Relaxed structures from a DFT study of P on Si's site next to interstitial H in Si3N4 (P63/m)

They can include metastable forms and reference structures, such as a clean host or a free molecule. Learned potentials proposed many of the starting structures, and made any amorphous part.

A periodic cell (HN96PSi71, charge -2), relaxed in DD-r2SCAN (24.8% exact exchange):
169
Lattice="0 -13.1054 0 11.3496 -6.5527 0 -3.7832 6.5527 11.5686" pbc="T T T"
N 8.579 -15.268 0.717
Si 5.368 -14.621 0.721
Si 9.973 -14.248 0.723
N 5.163 -12.91 0.712
N 1.357 -11.151 0.724
N 8.908 -11.19 0.71
Si -0.221 -10.444 0.723
Si 7.353 -10.448 0.723
N -0.004 -8.736 0.712
N 4.789 -8.726 0.725
N 7.554 -8.747 0.695
Si 1.58 -8.07 0.723
Si 6.198 -7.713 0.724
N 1.415 -6.358 0.729
N 8.966 -6.354 0.701
N 5.155 -4.586 0.715
Si 3.576 -3.894 0.726
N 1.056 -2.207 0.71
N 3.792 -2.188 0.727
Si 2.404 -1.165 0.727
Si 9.177 -8.098 0.762
N 9.981 -8.688 2.041
N 7.555 -4.361 2.145
N 10.321 -17.47 2.164
Si 7.777 -15.768 2.167
N 6.204 -15.055 2.164
N 2.367 -13.323 2.176
N 9.942 -13.303 2.162
Si 5.14 -11.971 2.162
Si 2.174 -11.605 2.18
Si 9.773 -11.563 2.163
N 6.543 -10.988 2.153
N 3.765 -10.934 2.168
Si 3.985 -9.224 2.171
N 2.409 -8.521 2.168
N 6.137 -6.757 2.161
Si 1.391 -5.416 2.178
Si 8.924 -5.416 2.151
Si 5.982 -5.042 2.168
N 0.025 -4.414 2.176
N 2.8 -4.418 2.17
Si 0.163 -2.681 2.153
H 8.387 -8.48 3.375
N 8.573 -15.258 3.608
Si 5.374 -14.623 3.616
Si 9.966 -14.241 3.607
N 5.166 -12.909 3.612
N 8.915 -11.184 3.616
N 1.352 -11.112 3.62
Si 7.342 -10.483 3.606
Si -0.239 -10.401 3.623
N 7.454 -8.808 3.595
N 0.004 -8.703 3.596
N 4.767 -8.716 3.617
Si 1.589 -8.064 3.618
Si 6.186 -7.706 3.61
N 1.432 -6.354 3.627
N 8.892 -6.292 3.588
N 5.167 -4.583 3.62
Si 3.582 -3.896 3.617
N 1.09 -2.305 3.607
N 3.795 -2.189 3.615
Si 2.391 -1.184 3.612
P -0.887 -0.346 4.192
Si 5.137 -11.966 5.057
Si 2.169 -11.604 5.057
N 6.541 -10.974 5.064
N 3.761 -10.931 5.062
Si 3.985 -9.222 5.062
N 2.408 -8.517 5.073
N -1.404 -6.763 5.066
N 6.135 -6.76 5.057
Si 1.382 -5.406 5.064
Si 9.038 -5.439 5.084
Si -1.595 -5.049 5.053
Si 6.016 -5.039 5.065
N -0.009 -4.396 5.079
N 2.783 -4.402 5.066
N 7.589 -4.379 5.098
Si 0.235 -2.7 5.054
Si 7.8 -2.69 5.067
N 6.216 -1.958 5.056
N -1.244 -1.831 5.102
N 2.371 -0.219 5.056
N -1.096 2.395 5.082
N 8.57 -15.247 6.523
N 5.166 -12.906 6.503
N 1.338 -11.147 6.504
N 8.935 -11.141 6.505
Si -0.23 -10.401 6.514
Si 7.354 -10.442 6.493
N 0.011 -8.702 6.549
N 4.804 -8.729 6.505
N 7.579 -8.743 6.497
Si 1.59 -8.052 6.517
Si 9.16 -8.032 6.495
Si -1.38 -7.694 6.515
Si 6.207 -7.701 6.494
N 1.415 -6.341 6.513
N 5.157 -4.591 6.509
Si 3.582 -3.896 6.507
N 1.065 -2.226 6.52
N 3.796 -2.188 6.499
Si 5.376 -1.514 6.495
Si 2.415 -1.165 6.504
N 8.857 -6.34 6.585
Si 5.148 -11.955 7.943
N 3.77 -10.922 7.941
N 6.548 -10.941 7.945
Si 3.997 -9.216 7.949
N 6.193 -1.946 7.944
N 2.369 -0.208 7.947
Si 2.184 1.509 7.944
N 2.423 -8.508 7.959
N 6.146 -6.761 7.951
N -1.405 -6.75 7.963
Si 1.375 -5.398 7.955
Si -1.585 -5.036 7.954
Si 5.977 -5.041 7.955
N -0.002 -4.369 7.962
N 2.775 -4.393 7.955
N 7.548 -4.348 7.992
Si 0.21 -2.659 7.95
Si 7.767 -2.646 7.963
N -1.364 -1.956 7.961
Si -2.438 1.162 7.981
N -1.029 2.178 7.962
Si 7.352 -10.443 9.393
N -0.001 -8.736 9.41
N 4.8 -8.727 9.397
N 7.567 -8.736 9.39
Si 1.582 -8.065 9.401
Si -1.381 -7.702 9.406
Si 6.192 -7.703 9.393
N 1.397 -6.349 9.397
N -2.421 -4.594 9.401
N 5.141 -4.601 9.401
Si 3.571 -3.89 9.402
N 1.01 -2.169 9.404
N 3.776 -2.183 9.382
Si -2.198 -1.505 9.398
Si 5.362 -1.505 9.391
Si 2.403 -1.151 9.398
N -2.386 0.211 9.425
N 5.169 0.212 9.383
N 1.363 1.96 9.395
Si -0.218 2.66 9.404
N -2.773 4.392 9.406
Si 5.157 -11.969 10.841
N 3.782 -10.924 10.831
N 6.548 -10.937 10.836
Si 3.995 -9.22 10.843
N 2.419 -8.511 10.843
N 6.169 -6.762 10.837
Si 1.367 -5.405 10.843
Si -1.591 -5.045 10.85
Si 5.976 -5.044 10.847
N -0.008 -4.371 10.845
N 2.758 -4.39 10.84
Si 0.205 -2.663 10.848
N -1.373 -1.967 10.846
N 6.19 -1.947 10.807
N 2.368 -0.207 10.842
Si 2.199 1.509 10.842
N -1.401 -6.758 10.851
N 7.558 -4.368 10.858
Si 7.757 -2.65 10.86
Si -2.416 1.154 10.865
N -1.011 2.159 10.85

A periodic cell (HN96PSi71, charge +2), relaxed in r2SCAN:
169
Lattice="0 -13.173 0 11.4081 -6.5865 0 -3.8027 6.5865 11.6245" pbc="T T T"
N 8.624 -15.352 0.726
Si 5.395 -14.693 0.727
Si 10.024 -14.332 0.725
N 5.217 -12.964 0.732
N 1.371 -11.205 0.725
N 8.978 -11.205 0.727
Si -0.209 -10.494 0.72
Si 7.399 -10.498 0.725
N 0 -8.78 0.714
N 4.819 -8.765 0.728
Si 1.589 -8.101 0.726
Si 9.199 -8.097 0.717
Si 6.217 -7.744 0.721
N 1.409 -6.379 0.728
N 9.019 -6.375 0.718
N 5.176 -4.617 0.726
Si 3.591 -3.91 0.725
N 1.019 -2.176 0.725
N 3.804 -2.194 0.725
Si 2.424 -1.156 0.725
N 7.606 -8.78 0.797
N 10.391 -17.579 2.173
Si 7.816 -15.842 2.179
N 6.231 -15.143 2.182
N 2.398 -13.379 2.18
N 9.996 -13.383 2.18
Si 5.168 -12.023 2.18
Si 2.202 -11.658 2.18
Si 9.831 -11.666 2.162
N 3.796 -10.98 2.184
N 6.578 -10.988 2.192
Si 3.995 -9.267 2.169
N 2.422 -8.555 2.181
N 10.037 -8.563 2.171
N 6.198 -6.787 2.175
Si 1.389 -5.434 2.181
Si 8.988 -5.415 2.163
Si 6.012 -5.049 2.177
N 0.002 -4.394 2.187
N 2.783 -4.406 2.181
N 7.605 -4.388 2.181
Si 0.227 -2.685 2.174
N 8.622 -15.352 3.635
Si 5.402 -14.697 3.635
Si 10.021 -14.333 3.633
N 5.247 -12.956 3.647
N 1.374 -11.202 3.634
N 8.984 -11.215 3.629
Si 7.407 -10.581 3.618
Si -0.212 -10.499 3.632
N -0.006 -8.782 3.636
N 4.811 -8.772 3.632
Si 1.583 -8.105 3.632
Si 9.292 -8.053 3.612
Si 6.133 -7.689 3.616
N 1.404 -6.381 3.636
N 9.021 -6.37 3.624
N 5.173 -4.63 3.638
Si 3.589 -3.91 3.634
N 1.016 -2.173 3.634
N 3.808 -2.192 3.635
Si 2.426 -1.154 3.632
N 7.606 -8.779 3.764
H 7.61 -8.776 4.82
Si 5.16 -12.038 5.103
Si 2.206 -11.656 5.085
N 3.811 -10.977 5.086
Si 3.99 -9.261 5.088
N 2.42 -8.555 5.087
N -1.429 -6.79 5.093
N 6.201 -6.806 5.094
Si 1.384 -5.438 5.089
Si 8.988 -5.425 5.088
Si -1.581 -5.079 5.072
Si 6.012 -5.058 5.091
N -0.01 -4.393 5.1
N 2.774 -4.404 5.087
N 7.605 -4.399 5.087
Si 0.229 -2.682 5.088
Si 7.818 -2.679 5.087
N -1.376 -1.976 5.085
N 6.231 -1.982 5.087
N 2.405 -0.205 5.086
N -1.016 2.165 5.088
N 6.628 -10.991 5.156
N 8.623 -15.357 6.54
N 5.224 -12.98 6.539
N 1.382 -11.199 6.539
N 8.931 -11.178 6.539
Si -0.208 -10.501 6.54
P 7.414 -10.527 6.549
N 7.602 -8.854 6.49
N -0.005 -8.783 6.538
N 4.812 -8.774 6.54
Si 1.584 -8.106 6.543
Si -1.387 -7.751 6.542
N 1.405 -6.382 6.542
N 8.991 -6.401 6.538
N 5.169 -4.629 6.54
Si 3.584 -3.915 6.542
N 1.017 -2.17 6.54
N 3.802 -2.2 6.543
Si 5.396 -1.543 6.54
Si 2.427 -1.154 6.54
Si 9.245 -8.098 6.555
Si 6.174 -7.736 6.556
N 6.625 -10.981 7.918
Si 5.168 -12.032 7.976
N 3.813 -10.977 7.987
Si 3.998 -9.259 8.002
N 2.423 -8.556 7.994
N -1.428 -6.788 7.986
N 6.205 -6.801 7.99
Si 1.382 -5.436 7.995
Si -1.586 -5.073 8.017
Si 6.012 -5.065 7.993
N -0.01 -4.393 7.978
N 2.774 -4.403 7.997
N 7.603 -4.398 7.989
Si 0.222 -2.679 7.995
Si 7.817 -2.681 7.993
N -1.376 -1.985 7.997
N 6.23 -1.982 7.991
N 2.406 -0.205 7.993
Si -2.424 1.154 7.998
Si 2.21 1.518 7.994
N -1.018 2.164 7.988
Si 7.414 -10.481 9.45
N -0.005 -8.782 9.438
N 4.827 -8.773 9.443
N 7.608 -8.776 9.407
Si 1.586 -8.105 9.449
Si -1.387 -7.745 9.446
N 1.405 -6.379 9.448
N -2.432 -4.617 9.446
N 5.172 -4.625 9.443
Si 3.591 -3.909 9.448
N 1.019 -2.175 9.445
Si 5.402 -1.521 9.441
Si 2.423 -1.155 9.445
N -2.394 0.206 9.447
N 5.247 0.217 9.428
N 1.377 1.97 9.444
Si -0.211 2.672 9.443
N -2.788 4.408 9.444
Si 6.218 -7.742 9.452
N 3.807 -2.191 9.462
Si -2.206 -1.51 9.453
Si 5.185 -12.011 10.888
N 3.803 -10.979 10.893
N 6.586 -10.986 10.877
Si 4.009 -9.261 10.901
N 2.428 -8.555 10.898
N -1.412 -6.793 10.896
N 6.196 -6.794 10.898
Si 1.381 -5.43 10.901
Si -1.59 -5.072 10.906
Si 6.013 -5.069 10.894
N -0.002 -4.391 10.895
N 2.781 -4.4 10.906
N 7.602 -4.392 10.9
Si 0.208 -2.675 10.896
Si 7.816 -2.677 10.897
N -1.378 -1.973 10.898
N 6.227 -1.972 10.898
N 2.402 -0.208 10.9
Si -2.42 1.158 10.902
Si 2.21 1.52 10.898
N -1.019 2.177 10.897

A periodic cell (HN96PSi71), relaxed in r2SCAN:
169
Lattice="0 -13.173 0 11.4081 -6.5865 0 -3.8027 6.5865 11.6245" pbc="T T T"
N 8.621 -15.346 0.727
Si 5.395 -14.693 0.724
Si 10.026 -14.329 0.722
N 5.188 -12.976 0.719
N 1.369 -11.208 0.726
N 8.991 -11.192 0.73
Si -0.211 -10.495 0.72
Si 7.399 -10.497 0.739
N -0.002 -8.781 0.713
N 4.831 -8.769 0.728
Si 1.589 -8.109 0.707
Si 6.239 -7.746 0.742
N 1.408 -6.385 0.715
N 8.996 -6.353 0.743
N 5.173 -4.616 0.723
Si 3.587 -3.916 0.722
N 1.072 -2.224 0.713
N 3.811 -2.202 0.728
Si 2.436 -1.16 0.723
N 7.636 -8.779 0.769
Si 9.223 -8.069 0.806
N 10.38 -17.566 2.174
Si 7.807 -15.827 2.181
N 6.23 -15.125 2.183
N 2.381 -13.388 2.182
N 9.996 -13.383 2.177
Si 5.166 -12.033 2.175
Si 2.202 -11.658 2.182
Si 9.806 -11.662 2.184
N 6.584 -11.053 2.168
N 3.793 -10.984 2.176
Si 4 -9.266 2.174
N 2.416 -8.56 2.164
N 10.182 -8.394 2.243
N 6.182 -6.784 2.184
Si 1.382 -5.446 2.172
Si 8.954 -5.379 2.171
Si 5.993 -5.066 2.181
N -0.009 -4.409 2.171
N 2.78 -4.421 2.175
N 7.577 -4.369 2.189
Si 0.271 -2.718 2.165
N 8.618 -15.341 3.635
Si 5.393 -14.69 3.639
Si 10.025 -14.328 3.632
N 5.183 -12.973 3.637
N 1.379 -11.182 3.633
N 8.971 -11.211 3.633
Si 7.364 -10.557 3.634
Si -0.212 -10.494 3.631
N 7.444 -8.867 3.634
N -0.004 -8.78 3.63
N 4.772 -8.752 3.631
H 8.381 -8.513 3.636
Si 1.591 -8.113 3.627
Si 6.182 -7.743 3.632
N 1.407 -6.387 3.63
N 9.001 -6.349 3.632
N 5.162 -4.616 3.633
Si 3.579 -3.914 3.633
N 1.103 -2.284 3.633
N 3.812 -2.202 3.635
Si 2.438 -1.164 3.634
P -0.964 -0.719 3.632
N -1.226 -1.808 5.023
Si 5.167 -12.034 5.098
Si 2.202 -11.659 5.084
N 6.585 -11.054 5.101
N 3.793 -10.985 5.093
Si 4.001 -9.267 5.088
N 2.417 -8.56 5.089
N -1.413 -6.796 5.087
N 6.182 -6.784 5.081
Si 1.382 -5.445 5.088
Si 8.953 -5.38 5.093
Si -1.602 -5.075 5.081
Si 5.993 -5.066 5.085
N -0.009 -4.408 5.092
N 2.781 -4.421 5.091
N 7.577 -4.369 5.076
Si 0.271 -2.717 5.101
Si 7.806 -2.654 5.088
N 6.229 -1.952 5.096
N 2.382 -0.216 5.086
N -1.028 2.193 5.088
N 8.619 -15.345 6.543
N 1.37 -11.209 6.54
N 8.99 -11.19 6.535
Si -0.21 -10.496 6.542
Si 7.399 -10.496 6.528
N -0.003 -8.781 6.544
N 4.833 -8.771 6.534
N 7.636 -8.779 6.498
Si 1.589 -8.108 6.542
Si 9.224 -8.069 6.46
Si -1.384 -7.742 6.542
Si 6.239 -7.745 6.523
N 1.408 -6.384 6.544
N 8.995 -6.354 6.521
N 5.173 -4.615 6.543
Si 3.588 -3.915 6.546
N 3.812 -2.202 6.545
Si 2.437 -1.16 6.546
N 5.19 -12.977 6.555
N 1.072 -2.224 6.553
Si 5.396 -1.521 6.559
N -1.361 -1.949 7.941
Si 5.186 -12.018 7.999
N 3.804 -10.977 7.997
N 6.59 -10.995 7.986
Si 4.019 -9.261 7.99
N 2.431 -8.557 7.992
N -1.411 -6.79 7.992
N 6.203 -6.797 7.983
Si 1.383 -5.431 7.997
Si -1.589 -5.064 7.991
Si 6.013 -5.071 7.991
N 0.002 -4.39 7.997
N 2.788 -4.416 8.001
N 7.603 -4.388 7.988
Si 0.218 -2.674 7.989
Si 7.813 -2.672 7.998
N 6.231 -1.967 8.016
N 2.396 -0.209 7.996
Si -2.425 1.16 7.987
Si 2.213 1.517 7.993
N -1.02 2.177 7.991
Si 7.398 -10.497 9.439
N 0.001 -8.783 9.445
N 4.826 -8.762 9.444
N 7.612 -8.782 9.427
Si 1.594 -8.105 9.445
Si -1.381 -7.742 9.445
Si 6.23 -7.742 9.438
N 1.41 -6.381 9.448
N -2.425 -4.614 9.443
N 5.181 -4.618 9.447
N 1.022 -2.175 9.445
Si -2.202 -1.52 9.41
N -2.394 0.204 9.432
N 1.376 1.965 9.446
Si -0.208 2.672 9.444
N -2.784 4.411 9.447
Si 3.596 -3.914 9.453
N 3.809 -2.197 9.464
Si 5.401 -1.518 9.481
Si 2.426 -1.157 9.452
N 5.215 0.207 9.456
Si 5.182 -12.011 10.901
N 3.801 -10.974 10.901
N 6.586 -10.993 10.893
Si 4.014 -9.259 10.896
N 2.431 -8.554 10.897
N -1.411 -6.793 10.899
N 6.197 -6.792 10.894
Si 1.382 -5.43 10.901
Si -1.591 -5.067 10.898
Si 6.017 -5.067 10.899
N 0 -4.389 10.898
N 2.788 -4.409 10.907
N 7.607 -4.392 10.89
Si 0.214 -2.673 10.896
Si 7.822 -2.676 10.902
N -1.373 -1.969 10.877
N 6.243 -1.949 10.949
N 2.402 -0.211 10.907
Si -2.42 1.152 10.887
Si 2.211 1.515 10.9
N -1.016 2.167 10.892

A periodic cell (HN96PSi71, charge -2), relaxed in r2SCAN:
169
Lattice="0 -13.173 0 11.4081 -6.5865 0 -3.8027 6.5865 11.6245" pbc="T T T"
N 8.623 -15.346 0.72
Si 5.395 -14.696 0.725
Si 10.024 -14.321 0.727
N 5.19 -12.977 0.715
N 1.364 -11.209 0.727
N 8.953 -11.247 0.714
Si -0.222 -10.498 0.726
Si 7.391 -10.501 0.727
N -0.004 -8.781 0.715
N 4.815 -8.771 0.73
N 7.594 -8.791 0.7
Si 1.588 -8.111 0.728
Si 6.23 -7.752 0.728
N 1.423 -6.39 0.734
N 9.013 -6.387 0.702
N 5.181 -4.61 0.719
Si 3.594 -3.914 0.73
N 1.061 -2.217 0.714
N 3.811 -2.199 0.731
Si 2.416 -1.171 0.73
Si 9.225 -8.139 0.765
N 10.03 -8.729 2.055
N 10.374 -17.561 2.174
Si 7.816 -15.848 2.177
N 6.236 -15.131 2.174
N 2.378 -13.391 2.187
N 9.993 -13.371 2.172
Si 5.166 -12.033 2.172
Si 2.186 -11.665 2.19
Si 9.823 -11.624 2.174
N 3.784 -10.99 2.178
N 6.577 -11.047 2.164
Si 4.006 -9.271 2.183
N 2.422 -8.565 2.179
N 6.169 -6.791 2.172
Si 1.398 -5.443 2.189
Si 8.969 -5.443 2.159
Si 6.012 -5.068 2.178
N 0.024 -4.435 2.187
N 2.814 -4.441 2.18
N 7.593 -4.382 2.154
Si 0.162 -2.693 2.163
H 8.43 -8.525 3.382
N 8.617 -15.336 3.625
Si 5.402 -14.698 3.633
Si 10.017 -14.315 3.624
N 5.193 -12.976 3.629
N 1.358 -11.171 3.637
N 8.961 -11.241 3.633
Si -0.24 -10.456 3.64
Si 7.38 -10.538 3.623
N 7.493 -8.854 3.613
N 4.792 -8.761 3.635
N 0.004 -8.748 3.613
Si 1.597 -8.106 3.636
Si 6.219 -7.746 3.628
N 1.44 -6.386 3.645
N 8.928 -6.325 3.6
N 5.193 -4.608 3.638
Si 3.6 -3.917 3.635
N 1.094 -2.316 3.625
N 3.815 -2.201 3.632
Si 2.403 -1.19 3.63
P -0.892 -0.348 4.211
Si 5.164 -12.027 5.081
Si 2.181 -11.664 5.081
N 3.781 -10.987 5.086
N 6.575 -11.031 5.088
Si 4.006 -9.269 5.086
N 2.421 -8.561 5.098
N -1.412 -6.797 5.09
N 6.167 -6.794 5.082
Si 9.087 -5.471 5.107
Si 1.39 -5.435 5.088
Si -1.603 -5.075 5.077
Si 6.048 -5.065 5.089
N -0.008 -4.419 5.103
N 2.798 -4.426 5.091
N 7.629 -4.403 5.123
Si 0.235 -2.714 5.08
Si 7.84 -2.705 5.092
N 6.249 -1.969 5.08
N -1.253 -1.844 5.128
N 2.383 -0.22 5.081
N -1.102 2.406 5.107
N 5.193 -12.973 6.534
N 1.345 -11.205 6.536
N 8.981 -11.198 6.536
Si -0.231 -10.455 6.545
Si 7.392 -10.496 6.524
N 4.829 -8.773 6.536
N 7.618 -8.788 6.529
Si 1.598 -8.094 6.549
Si 9.208 -8.075 6.53
Si -1.387 -7.733 6.546
Si 6.239 -7.741 6.526
N 1.423 -6.374 6.545
N 5.184 -4.615 6.54
Si 3.601 -3.916 6.539
N 3.816 -2.2 6.53
Si 5.404 -1.522 6.526
Si 2.427 -1.171 6.536
N 8.615 -15.325 6.554
N 0.011 -8.747 6.58
N 8.903 -6.375 6.619
N 1.071 -2.237 6.552
Si 5.175 -12.017 7.981
N 3.79 -10.978 7.979
N 6.582 -10.998 7.983
Si 4.017 -9.264 7.988
N 2.436 -8.551 7.998
N -1.413 -6.784 8.001
N 6.176 -6.795 7.99
Si 1.383 -5.426 7.994
Si -1.593 -5.061 7.992
Si 6.008 -5.066 7.994
N -0.001 -4.392 8.001
N 2.79 -4.416 7.993
N 7.588 -4.37 8.03
Si 0.212 -2.673 7.99
Si 7.808 -2.66 8.001
N -1.37 -1.966 8.002
N 6.226 -1.957 7.981
N 2.381 -0.209 7.986
Si -2.45 1.167 8.02
Si 2.195 1.516 7.983
N -1.035 2.189 8
Si 7.39 -10.496 9.438
N 4.825 -8.771 9.442
N 7.606 -8.781 9.436
Si 1.59 -8.106 9.447
Si 6.224 -7.742 9.439
N 1.405 -6.382 9.442
N -2.434 -4.617 9.446
N 5.167 -4.624 9.446
Si 3.589 -3.911 9.448
N 3.796 -2.194 9.427
Si -2.209 -1.513 9.445
Si 5.39 -1.513 9.435
Si 2.416 -1.157 9.444
N 5.196 0.212 9.427
N 1.369 1.97 9.441
Si -0.219 2.674 9.449
N -0.001 -8.781 9.456
Si -1.388 -7.742 9.452
N 1.016 -2.179 9.45
N -2.398 0.211 9.472
N -2.787 4.416 9.45
Si 5.184 -12.03 10.892
N 3.801 -10.98 10.882
N 6.582 -10.994 10.888
Si 4.016 -9.267 10.895
N 2.432 -8.555 10.895
N -1.409 -6.792 10.903
N 6.2 -6.797 10.89
Si 1.374 -5.432 10.895
Si -1.599 -5.071 10.902
Si 6.007 -5.07 10.9
N -0.008 -4.393 10.897
N 2.772 -4.414 10.892
N 7.597 -4.39 10.91
Si 0.206 -2.677 10.901
Si 7.797 -2.663 10.912
N -1.379 -1.977 10.9
N 6.222 -1.957 10.859
N 2.38 -0.208 10.895
Si -2.429 1.16 10.918
Si 2.21 1.517 10.895
N -1.017 2.17 10.903
